Relaxed structures from a DFT study of C on O's site next to N on O's site in SiO2 (P3221)

They can include metastable forms, forms that only their symmetry keeps from distorting, and reference structures, such as a clean host or a free molecule. Many lattices were held, and may come from another functional. Learned potentials proposed many of the starting structures, and made any amorphous part.

A supercell with the defect (1 C, 1 N, 46 O and 24 Si atoms, charge +1), relaxed in r2SCAN:
72
Lattice="0 -8.5203 -5.416 0 8.5203 -5.416 9.8384 0 -5.416" pbc="T T T"
Si 8.89 1.776 -14.328
O 7.876 0.635 -13.898
O 8.987 2.967 -13.265
O 6.182 -1.232 -13.236
Si 7.026 0.001 -12.658
Si 9.286 -4.281 -12.638
Si 9.799 4.231 -12.629
O 8.513 -2.988 -12.081
O 6.02 1.11 -12.072
O 8.737 5.207 -11.917
O 8.069 -0.484 -11.516
O 5.707 3.672 -11.496
O 3.09 -0.733 -11.44
C 9.389 -5.479 -11.115
Si 8.585 -1.879 -10.892
Si 6.092 2.228 -10.9
Si 8.681 6.357 -10.779
Si 3.681 -2.057 -10.722
N 8.322 -5.915 -10.446
O 7.613 2.237 -10.375
O 5.112 -1.664 -10.081
O 2.533 2.643 -10.039
O 7.63 -2.381 -9.698
O 5.064 1.834 -9.723
O 7.572 5.981 -9.678
O 5.489 -6.514 -9.636
O 2.723 -2.635 -9.541
O 0.455 1.17 -9.431
Si 8.643 2.005 -9.167
Si 6.118 6.245 -9.053
Si 6.199 -2.154 -8.994
Si 3.65 2.043 -8.986
Si 1.284 -2.446 -8.823
O 5.512 4.865 -8.491
O 5.764 -3.568 -8.363
O 3.136 0.614 -8.444
O 8.328 0.657 -8.333
O 8.434 3.301 -8.203
O 0.805 -3.779 -7.974
O 3.871 -5.33 -7.923
O 1.334 -1.215 -7.78
O 6.353 -1.042 -7.83
O 3.828 3.042 -7.728
Si 4.791 -4.199 -7.241
Si 2.254 -0.008 -7.236
Si 7.415 -0.023 -7.183
Si 4.768 4.248 -7.206
O 1.464 -7.303 -6.59
O 3.829 -3.07 -6.617
O 1.32 1.125 -6.566
O 6.578 1.144 -6.435
O 3.859 5.319 -6.432
O 5.934 3.716 -6.187
O 8.359 -0.75 -6.09
O 3.25 -0.554 -6.09
O 1.018 3.682 -6.122
Si 3.735 -1.95 -5.458
Si 6.465 2.4 -5.459
Si 1.408 2.271 -5.427
Si 1.171 -6.51 -5.221
O 0.241 -1.739 -4.889
O 5.177 -1.681 -4.798
O 2.903 2.36 -4.813
O 0.247 6.439 -4.589
O 2.701 -2.473 -4.331
O 0.329 1.931 -4.266
Si 1.254 -2.164 -3.695
Si 3.945 2.027 -3.618
O 0.718 -3.523 -2.999
O 3.468 0.652 -2.885
O 1.379 -0.969 -2.615
Si 2.382 0.033 -1.842

A supercell with the defect (1 C, 1 N, 46 O and 24 Si atoms, charge +1), relaxed in HSE06:
72
Lattice="0 -8.5203 -5.416 0 8.5203 -5.416 9.8384 0 -5.416" pbc="T T T"
Si 8.893 1.785 -14.333
O 7.873 0.66 -13.893
O 9.01 2.978 -13.282
O 6.197 -1.223 -13.248
Si 7.035 0.004 -12.661
Si 9.291 -4.282 -12.637
Si 9.815 4.231 -12.627
O 8.522 -2.997 -12.07
O 6.026 1.097 -12.061
O 8.749 5.185 -11.9
O 3.088 -0.756 -11.456
O 8.08 -0.49 -11.533
O 5.713 3.656 -11.506
C 9.384 -5.489 -11.117
Si 8.579 -1.88 -10.894
Si 6.083 2.217 -10.898
Si 8.675 6.343 -10.778
Si 3.673 -2.067 -10.719
N 8.325 -5.916 -10.451
O 7.593 2.223 -10.353
O 5.088 -1.662 -10.06
O 2.512 2.656 -10.027
O 7.608 -2.373 -9.717
O 5.037 1.835 -9.739
O 7.549 5.977 -9.698
O 5.485 -6.507 -9.646
O 2.702 -2.639 -9.552
O 0.447 1.166 -9.44
Si 8.64 2.01 -9.162
Si 6.11 6.251 -9.055
Si 6.191 -2.144 -8.993
Si 3.636 2.053 -8.989
Si 1.276 -2.449 -8.819
O 5.507 4.879 -8.482
O 3.121 0.63 -8.445
O 5.777 -3.553 -8.346
O 8.341 0.672 -8.313
O 8.444 3.312 -8.212
O 0.809 -3.776 -7.962
O 3.882 -5.314 -7.939
O 1.343 -1.217 -7.783
O 6.362 -1.026 -7.843
O 3.832 3.048 -7.735
Si 4.802 -4.199 -7.24
Si 2.257 -0.011 -7.239
Si 7.427 -0.026 -7.181
Si 4.775 4.243 -7.205
O 1.48 -7.305 -6.58
O 3.839 -3.083 -6.605
O 1.324 1.109 -6.553
O 6.592 1.123 -6.414
O 3.875 5.3 -6.41
O 5.944 3.694 -6.207
O 8.368 -0.774 -6.105
O 3.263 -0.564 -6.111
O 1.034 3.667 -6.134
Si 3.73 -1.954 -5.462
Si 6.468 2.389 -5.462
Si 1.407 2.262 -5.426
Si 1.168 -6.513 -5.221
O 0.223 -1.737 -4.875
O 5.157 -1.674 -4.784
O 2.894 2.346 -4.803
O 0.225 6.431 -4.567
O 2.681 -2.47 -4.351
O 0.317 1.937 -4.278
Si 1.251 -2.15 -3.696
Si 3.948 2.033 -3.618
O 0.727 -3.496 -2.977
O 3.485 0.667 -2.868
O 1.394 -0.944 -2.638
Si 2.394 0.038 -1.843

A supercell with the defect (1 C, 1 N, 46 O and 24 Si atoms, charge +1), relaxed in PBEsol:
72
Lattice="0 -8.5203 -5.416 0 8.5203 -5.416 9.8384 0 -5.416" pbc="T T T"
Si 8.89 1.763 -14.325
O 7.87 0.608 -13.914
O 6.16 -1.247 -13.217
O 8.963 2.955 -13.249
Si 7.016 -0.003 -12.655
Si 9.286 -4.285 -12.635
Si 9.786 4.231 -12.635
O 8.505 -2.981 -12.088
O 6.002 1.123 -12.089
O 8.715 5.222 -11.938
O 8.063 -0.469 -11.499
O 5.705 3.696 -11.48
O 3.087 -0.707 -11.418
C 9.39 -5.476 -11.11
Si 8.593 -1.874 -10.888
Si 6.095 2.237 -10.902
Si 8.686 6.362 -10.778
Si 3.687 -2.046 -10.719
N 8.324 -5.915 -10.444
O 7.633 2.245 -10.4
O 5.137 -1.65 -10.101
O 2.545 2.661 -10.043
O 7.659 -2.39 -9.673
O 5.083 1.827 -9.706
O 7.595 5.97 -9.652
O 5.5 -6.519 -9.625
O 2.75 -2.638 -9.519
O 0.467 1.158 -9.427
Si 8.646 1.999 -9.169
Si 6.121 6.238 -9.053
Si 6.206 -2.16 -8.993
Si 3.653 2.039 -8.983
Si 1.291 -2.452 -8.822
O 3.136 0.595 -8.46
O 5.502 4.845 -8.513
O 5.761 -3.591 -8.385
O 8.328 0.63 -8.354
O 8.413 3.29 -8.192
O 0.812 -3.797 -7.981
O 3.851 -5.344 -7.903
O 1.315 -1.222 -7.763
O 6.335 -1.056 -7.808
O 3.819 3.026 -7.702
Si 4.781 -4.197 -7.243
Si 2.246 -0.006 -7.236
Si 7.41 -0.023 -7.183
Si 4.761 4.251 -7.204
O 1.454 -7.282 -6.608
O 3.811 -3.054 -6.636
O 1.3 1.14 -6.582
O 6.568 1.164 -6.457
O 3.838 5.333 -6.448
O 5.937 3.749 -6.169
O 8.359 -0.727 -6.068
O 3.246 -0.53 -6.072
O 1.014 3.705 -6.114
Si 3.741 -1.94 -5.458
Si 6.468 2.412 -5.457
Si 1.41 2.282 -5.429
Si 1.173 -6.499 -5.221
O 0.266 -1.724 -4.908
O 5.202 -1.67 -4.819
O 2.917 2.373 -4.829
O 0.274 6.439 -4.613
O 2.724 -2.482 -4.312
O 0.347 1.929 -4.247
Si 1.26 -2.171 -3.697
Si 3.946 2.023 -3.617
O 0.708 -3.547 -3.029
O 3.467 0.63 -2.903
O 1.361 -0.985 -2.593
Si 2.376 0.034 -1.841

A supercell with the defect (1 C, 1 N, 46 O and 24 Si atoms, charge +1), relaxed in RPBE:
72
Lattice="0 -8.5203 -5.416 0 8.5203 -5.416 9.8384 0 -5.416" pbc="T T T"
Si 8.881 1.763 -14.327
O 7.882 0.582 -13.921
O 6.16 -1.262 -13.198
O 8.918 2.954 -13.237
Si 9.29 -4.281 -12.642
Si 7.023 -0.01 -12.647
Si 9.764 4.231 -12.638
O 8.512 -2.971 -12.095
O 6.002 1.121 -12.089
O 8.702 5.262 -11.973
O 8.076 -0.46 -11.481
O 5.711 3.706 -11.469
O 3.093 -0.666 -11.393
C 9.389 -5.467 -11.112
Si 8.608 -1.875 -10.877
Si 6.111 2.24 -10.901
Si 8.691 6.385 -10.786
Si 3.694 -2.03 -10.73
N 8.314 -5.911 -10.449
O 7.663 2.262 -10.424
O 5.162 -1.656 -10.126
O 2.569 2.659 -10.071
O 7.681 -2.407 -9.654
O 5.118 1.817 -9.685
O 5.498 -6.53 -9.613
O 7.619 5.962 -9.642
O 2.769 -2.644 -9.522
O 0.473 1.171 -9.42
Si 8.649 1.993 -9.169
Si 6.136 6.234 -9.052
Si 6.211 -2.178 -8.996
Si 3.668 2.033 -8.988
Si 1.301 -2.45 -8.832
O 3.156 0.583 -8.458
O 5.51 4.831 -8.529
O 5.753 -3.617 -8.4
O 8.305 0.617 -8.369
O 8.404 3.291 -8.193
O 0.825 -3.809 -7.995
O 3.829 -5.361 -7.876
O 1.317 -1.225 -7.759
O 6.311 -1.075 -7.798
O 3.802 3.031 -7.704
Si 4.773 -4.204 -7.238
Si 2.252 -0.005 -7.23
Si 7.379 -0.017 -7.185
Si 4.746 4.264 -7.214
O 1.425 -7.273 -6.627
O 3.805 -3.05 -6.634
O 1.295 1.145 -6.583
O 6.516 1.183 -6.49
O 3.808 5.368 -6.493
O 3.253 -0.516 -6.052
O 0.977 3.715 -6.089
O 5.909 3.777 -6.145
O 8.338 -0.69 -6.048
Si 6.444 2.42 -5.463
Si 3.756 -1.934 -5.448
Si 1.404 2.286 -5.421
Si 1.175 -6.489 -5.227
O 0.291 -1.726 -4.907
O 5.229 -1.654 -4.825
O 2.922 2.403 -4.838
O 0.294 6.46 -4.636
O 2.753 -2.489 -4.285
O 0.365 1.903 -4.219
Si 1.273 -2.194 -3.685
Si 3.933 2.019 -3.614
O 0.718 -3.594 -3.049
O 3.441 0.609 -2.928
O 1.344 -1.025 -2.551
Si 2.358 0.032 -1.837
